Relaxed structures: P-6m2 InSe(0001) on P-3m1 BaMg2P2(0001)

9 cells of InSe(0001) on 7 of BaMg2P2(0001), with [11-20] along [5-4-10]; the film is strained by −4.7% and −4.7% in the plane and +3.2% along its normal. The learned potential PET-MAD placed the film on the substrate, for up to three pairs of terminations. DFT then relaxed up to 6 Å on each side of the interface, with the rest of the substrate held and the rest of the film rigid, and the same atoms of each slab alone.

The interface (21 Ba, 72 In, 42 Mg, 42 P and 72 Se atoms), relaxed in r2SCAN+rVV10:
249
Lattice="-2.175 11.3017 0 -8.7 -7.5345 0 0 0 69.12" pbc="T T F"
Mg -8.706 -2.51 6.984
Mg -4.356 -2.51 6.984
Mg -6.531 1.257 6.984
Mg -2.181 1.257 6.984
Mg -8.706 5.025 6.984
Mg -4.356 5.025 6.984
Mg -2.181 8.792 6.984
P -8.704 -5.023 7.536
P -6.529 -1.256 7.536
P -2.179 -1.256 7.536
P -8.704 2.512 7.536
P -4.354 2.512 7.536
P -6.529 6.279 7.536
P -2.179 6.279 7.536
Ba -8.699 -7.531 9.717
Ba -6.524 -3.764 9.717
Ba -8.699 0.003 9.717
Ba -4.349 0.003 9.717
Ba -6.524 3.77 9.717
Ba -2.174 3.77 9.717
Ba -4.349 7.538 9.717
P -8.7 -2.512 11.802
P -4.35 -2.511 11.802
P -6.525 1.256 11.802
P -2.175 1.256 11.802
P -8.7 5.023 11.802
P -4.35 5.023 11.802
P -2.175 8.79 11.802
Mg -8.7 -5.023 12.561
Mg -6.525 -1.256 12.561
Mg -2.175 -1.256 12.561
Mg -8.7 2.512 12.561
Mg -4.35 2.512 12.561
Mg -6.525 6.279 12.561
Mg -2.175 6.279 12.561
Mg -8.7 -2.512 14.418
Mg -4.35 -2.511 14.418
Mg -6.525 1.256 14.418
Mg -2.175 1.256 14.418
Mg -8.7 5.023 14.418
Mg -4.35 5.023 14.418
Mg -2.175 8.79 14.418
P -8.7 -5.023 15.177
P -6.525 -1.256 15.177
P -2.175 -1.256 15.177
P -8.7 2.512 15.177
P -4.35 2.512 15.177
P -6.525 6.279 15.177
P -2.175 6.279 15.177
Ba -6.525 -3.767 17.279
Ba -8.7 0 17.279
Ba -4.35 0 17.279
Ba 0 0 17.279
Ba -6.525 3.767 17.279
Ba -2.175 3.767 17.279
Ba -4.35 7.535 17.279
P -8.7 -2.512 19.38
P -4.35 -2.511 19.38
P -6.525 1.256 19.38
P -2.175 1.256 19.38
P -8.7 5.023 19.38
P -4.35 5.023 19.38
P -2.175 8.79 19.38
Mg -8.7 -5.023 20.139
Mg -6.525 -1.256 20.139
Mg -2.175 -1.256 20.139
Mg -8.7 2.512 20.139
Mg -4.35 2.512 20.139
Mg -6.525 6.279 20.139
Mg -2.175 6.279 20.139
Mg -8.7 -2.512 21.997
Mg -4.35 -2.511 21.997
Mg -6.525 1.256 21.997
Mg -2.175 1.256 21.997
Mg -8.7 5.023 21.997
Mg -4.35 5.023 21.997
Mg -2.175 8.79 21.997
P -8.7 -5.023 22.755
P -6.525 -1.256 22.755
P -2.175 -1.256 22.755
P -8.7 2.512 22.755
P -4.35 2.512 22.755
P -6.525 6.279 22.755
P -2.175 6.279 22.755
Ba -6.527 -3.767 24.859
Ba -8.708 0.001 24.861
Ba -4.347 -0.001 24.859
Ba -10.869 3.771 24.86
Ba -6.524 3.757 24.857
Ba -2.175 3.767 24.853
Ba -4.349 7.534 24.86
P -8.721 -2.52 27.002
P -4.349 -2.509 26.999
P -6.535 1.244 26.986
P -2.167 1.271 27.005
P -8.683 5.012 26.985
P -4.338 5.009 27.003
P -2.177 8.803 26.983
Mg -8.677 -5.023 27.631
Mg -6.553 -1.26 27.622
Mg -2.156 -1.232 27.631
Mg -4.354 2.488 27.625
Mg -6.512 6.256 27.613
Mg -2.193 6.298 27.638
Mg -8.699 2.504 27.653
Se -7.275 -5.157 30.447
Se -7.93 -1.39 30.445
Se -1.435 -0.198 30.441
Se -5.028 1.103 30.438
Se -2.167 3.608 30.418
Se -5.826 4.866 30.435
Se -2.895 7.33 30.443
Se -4.34 -2.683 30.495
Se -8.689 2.353 30.495
In -7.194 0.678 31.843
In -0.742 1.937 31.837
In -4.329 3.201 31.836
In -7.982 4.477 31.842
In -1.428 5.676 31.835
In -2.185 9.432 31.836
In -6.526 -3.08 31.868
In -3.601 -0.58 31.862
In -5.072 6.925 31.864
In -6.518 -3.094 34.632
In -3.612 -0.582 34.63
In -7.235 0.68 34.624
In -0.719 1.923 34.622
In -4.342 3.189 34.622
In -7.972 4.443 34.623
In -1.432 5.696 34.622
In -5.062 6.948 34.63
In -2.162 9.457 34.621
Se -7.239 -5.187 35.996
Se -4.339 -2.676 35.996
Se -7.964 -1.42 35.996
Se -1.439 -0.164 35.996
Se -5.064 1.092 35.996
Se -8.689 2.347 35.996
Se -2.164 3.603 35.996
Se -5.789 4.859 35.996
Se -2.889 7.37 35.996
Se -6.508 -3.087 39.201
Se -3.608 -0.575 39.201
Se -7.233 0.681 39.201
Se -0.708 1.936 39.201
Se -4.333 3.192 39.201
Se -7.958 4.448 39.201
Se -1.433 5.704 39.201
Se -5.058 6.959 39.201
Se -2.158 9.471 39.201
In -8.684 -3.505 40.57
In -5.784 -0.993 40.57
In -9.409 0.262 40.57
In -2.884 1.518 40.57
In -6.509 2.774 40.57
In -10.134 4.03 40.57
In -3.609 5.285 40.57
In -7.234 6.541 40.57
In -4.334 9.052 40.57
In -8.691 -3.51 43.346
In -5.791 -0.999 43.346
In -9.416 0.257 43.346
In -2.891 1.513 43.346
In -6.516 2.768 43.346
In -10.142 4.024 43.346
In -3.616 5.28 43.346
In -7.241 6.536 43.346
In -4.341 9.047 43.346
Se -6.517 -3.091 44.714
Se -3.617 -0.58 44.714
Se -7.242 0.676 44.714
Se -0.717 1.932 44.714
Se -4.342 3.187 44.714
Se -7.967 4.443 44.714
Se -1.442 5.699 44.714
Se -5.067 6.955 44.714
Se -2.167 9.466 44.714
Se -7.228 -5.183 47.924
Se -4.328 -2.671 47.924
Se -7.953 -1.416 47.924
Se -1.428 -0.16 47.924
Se -5.053 1.096 47.924
Se -8.678 2.352 47.924
Se -2.153 3.607 47.924
Se -5.778 4.863 47.924
Se -2.878 7.375 47.924
In -6.504 -3.09 49.293
In -3.604 -0.578 49.293
In -7.229 0.678 49.293
In -0.704 1.933 49.293
In -4.329 3.189 49.293
In -7.954 4.445 49.293
In -1.429 5.701 49.293
In -5.054 6.956 49.293
In -2.154 9.468 49.293
In -6.514 -3.095 52.065
In -3.614 -0.583 52.065
In -7.239 0.673 52.065
In -0.714 1.928 52.065
In -4.339 3.184 52.065
In -7.964 4.44 52.065
In -1.439 5.696 52.065
In -5.064 6.951 52.065
In -2.164 9.463 52.065
Se -7.239 -5.187 53.433
Se -4.339 -2.676 53.433
Se -7.964 -1.42 53.433
Se -1.439 -0.164 53.433
Se -5.064 1.092 53.433
Se -8.689 2.347 53.433
Se -2.164 3.603 53.433
Se -5.789 4.859 53.433
Se -2.889 7.37 53.433
Se -6.508 -3.087 56.638
Se -3.608 -0.575 56.638
Se -7.233 0.681 56.638
Se -0.708 1.936 56.638
Se -4.333 3.192 56.638
Se -7.958 4.448 56.638
Se -1.433 5.704 56.638
Se -5.058 6.959 56.638
Se -2.158 9.471 56.638
In -8.684 -3.505 58.007
In -5.784 -0.993 58.007
In -9.409 0.262 58.007
In -2.884 1.518 58.007
In -6.509 2.774 58.007
In -10.134 4.03 58.007
In -3.609 5.285 58.007
In -7.234 6.541 58.007
In -4.334 9.052 58.007
In -8.686 -3.508 60.777
In -5.786 -0.996 60.777
In -9.411 0.26 60.777
In -2.886 1.515 60.777
In -6.511 2.771 60.777
In -10.136 4.027 60.777
In -3.611 5.283 60.777
In -7.236 6.538 60.777
In -4.336 9.05 60.777
Se -6.511 -3.09 62.145
Se -3.611 -0.579 62.145
Se -7.236 0.677 62.145
Se -0.711 1.933 62.145
Se -4.336 3.188 62.145
Se -7.961 4.444 62.145
Se -1.436 5.7 62.145
Se -5.061 6.956 62.145
Se -2.161 9.467 62.145

The strained slab of P-6m2 InSe(0001) alone (72 In and 72 Se atoms), relaxed in r2SCAN+rVV10:
144
Lattice="-2.175 11.3017 0 -8.7 -7.5345 0 0 0 44.8" pbc="T T F"
Se -7.236 -5.186 6.572
Se -4.336 -2.676 6.572
Se -7.96 -1.418 6.571
Se -1.435 -0.164 6.572
Se -5.06 1.091 6.572
Se -8.686 2.348 6.571
Se -2.161 3.603 6.573
Se -5.786 4.859 6.572
Se -2.885 7.37 6.573
In -6.512 -3.093 7.941
In -3.611 -0.583 7.942
In -7.235 0.674 7.941
In -0.711 1.928 7.942
In -4.337 3.184 7.941
In -7.961 4.441 7.941
In -1.436 5.696 7.941
In -5.061 6.951 7.942
In -2.161 9.463 7.941
In -6.507 -3.091 10.713
In -3.606 -0.58 10.714
In -7.231 0.676 10.713
In -0.706 1.931 10.714
In -4.331 3.188 10.714
In -7.957 4.443 10.713
In -1.431 5.698 10.713
In -5.057 6.954 10.714
In -2.156 9.466 10.713
Se -7.231 -5.184 12.08
Se -4.331 -2.672 12.08
Se -7.956 -1.417 12.08
Se -1.431 -0.161 12.08
Se -5.056 1.095 12.08
Se -8.681 2.351 12.08
Se -2.156 3.606 12.08
Se -5.781 4.862 12.08
Se -2.881 7.374 12.08
Se -6.5 -3.083 15.285
Se -3.6 -0.572 15.285
Se -7.225 0.684 15.285
Se -0.7 1.94 15.285
Se -4.325 3.195 15.285
Se -7.95 4.451 15.285
Se -1.425 5.707 15.285
Se -5.05 6.963 15.285
Se -2.15 9.474 15.285
In -8.676 -3.502 16.654
In -5.776 -0.99 16.654
In -9.401 0.265 16.654
In -2.876 1.521 16.654
In -6.501 2.777 16.654
In -10.126 4.033 16.654
In -3.601 5.288 16.654
In -7.226 6.544 16.654
In -4.326 9.056 16.654
In -8.684 -3.507 19.43
In -5.784 -0.996 19.43
In -9.409 0.26 19.43
In -2.884 1.516 19.43
In -6.508 2.772 19.43
In -10.134 4.027 19.43
In -3.609 5.283 19.43
In -7.234 6.539 19.43
In -4.334 9.05 19.43
Se -6.509 -3.088 20.798
Se -3.609 -0.577 20.798
Se -7.234 0.679 20.798
Se -0.709 1.935 20.798
Se -4.334 3.191 20.798
Se -7.959 4.446 20.798
Se -1.434 5.702 20.798
Se -5.059 6.958 20.798
Se -2.159 9.469 20.798
Se -7.22 -5.18 24.008
Se -4.32 -2.668 24.008
Se -7.945 -1.412 24.008
Se -1.42 -0.157 24.008
Se -5.045 1.099 24.008
Se -8.67 2.355 24.008
Se -2.145 3.611 24.008
Se -5.77 4.866 24.008
Se -2.87 7.378 24.008
In -6.496 -3.086 25.377
In -3.596 -0.575 25.377
In -7.221 0.681 25.377
In -0.696 1.937 25.377
In -4.321 3.192 25.377
In -7.946 4.448 25.377
In -1.421 5.704 25.377
In -5.046 6.96 25.377
In -2.146 9.471 25.377
In -6.506 -3.091 28.149
In -3.606 -0.58 28.149
In -7.231 0.676 28.149
In -0.706 1.932 28.149
In -4.331 3.187 28.149
In -7.956 4.443 28.149
In -1.431 5.699 28.149
In -5.056 6.955 28.149
In -2.156 9.466 28.149
Se -7.231 -5.184 29.517
Se -4.331 -2.672 29.517
Se -7.956 -1.417 29.517
Se -1.431 -0.161 29.517
Se -5.056 1.095 29.517
Se -8.681 2.351 29.517
Se -2.156 3.606 29.517
Se -5.781 4.862 29.517
Se -2.881 7.374 29.517
Se -6.5 -3.083 32.721
Se -3.6 -0.572 32.721
Se -7.225 0.684 32.721
Se -0.7 1.94 32.721
Se -4.325 3.195 32.721
Se -7.95 4.451 32.721
Se -1.425 5.707 32.721
Se -5.05 6.963 32.721
Se -2.15 9.474 32.721
In -8.676 -3.502 34.091
In -5.776 -0.99 34.091
In -9.401 0.265 34.091
In -2.876 1.521 34.091
In -6.501 2.777 34.091
In -10.126 4.033 34.091
In -3.601 5.288 34.091
In -7.226 6.544 34.091
In -4.326 9.056 34.091
In -8.678 -3.504 36.861
In -5.778 -0.993 36.861
In -9.403 0.263 36.861
In -2.878 1.518 36.861
In -6.503 2.774 36.861
In -10.128 4.03 36.861
In -3.603 5.286 36.861
In -7.228 6.541 36.861
In -4.328 9.053 36.861
Se -6.503 -3.087 38.229
Se -3.603 -0.576 38.229
Se -7.228 0.68 38.229
Se -0.703 1.936 38.229
Se -4.328 3.192 38.229
Se -7.953 4.447 38.229
Se -1.428 5.703 38.229
Se -5.053 6.959 38.229
Se -2.153 9.47 38.229
